Relaxed crystal structures

B9C2N9 (Pm), relaxed in r2SCAN:
{"group": "Pm", "cell": {"a": 4.321, "b": 12.485, "c": 10.35, "beta": 89.88}, "sites": [["C", "1a", 0.997, 0, 0], ["C", "1a", 0.3344, 0, 0], ["C", "2c", 0.5068, 0.0976, -0.0003], ["C", "2c", 0.8337, 0.0973, -0.0001], ["B", "2c", 0.0176, 0.2002, -0.0011], ["N", "2c", 0.3533, 0.1971, -0.0009], ["B", "2c", 0.523, 0.2986, -0.0019], ["N", "2c", 0.8553, 0.3005, -0.0019], ["B", "2c", 0.0217, 0.4003, -0.0025], ["N", "2c", 0.355, 0.3991, -0.0024], ["B", "1b", 0.5215, 0.5, -0.0027], ["N", "1b", 0.8549, 0.5, -0.0026], ["B", "1a", 0.3487, 0, 0.329], ["N", "1a", 0.6819, 0, 0.3297], ["B", "2c", 0.8485, 0.0999, 0.329], ["N", "2c", 0.1819, 0.1, 0.3293], ["B", "2c", 0.3485, 0.1999, 0.3296], ["N", "2c", 0.6818, 0.2, 0.3296], ["B", "2c", 0.8483, 0.2999, 0.33], ["N", "2c", 0.1818, 0.3, 0.33], ["B", "2c", 0.3483, 0.4, 0.3303], ["N", "2c", 0.6817, 0.4, 0.3304], ["B", "1b", 0.8483, 0.5, 0.3305], ["N", "1b", 0.1817, 0.5, 0.3305], ["B", "1a", 0.6791, 0, 0.6596], ["N", "1a", 0.0124, 0, 0.659], ["B", "2c", 0.179, 0.0999, 0.66], ["N", "2c", 0.5123, 0.1, 0.6599], ["B", "2c", 0.6789, 0.1998, 0.6614], ["N", "2c", 0.0123, 0.2, 0.6615], ["B", "2c", 0.1787, 0.2999, 0.6627], ["N", "2c", 0.5122, 0.3, 0.6632], ["B", "2c", 0.6787, 0.3999, 0.6637], ["N", "2c", 0.0121, 0.4, 0.664], ["B", "1b", 0.1787, 0.5, 0.6639], ["N", "1b", 0.5121, 0.5, 0.6643]]}
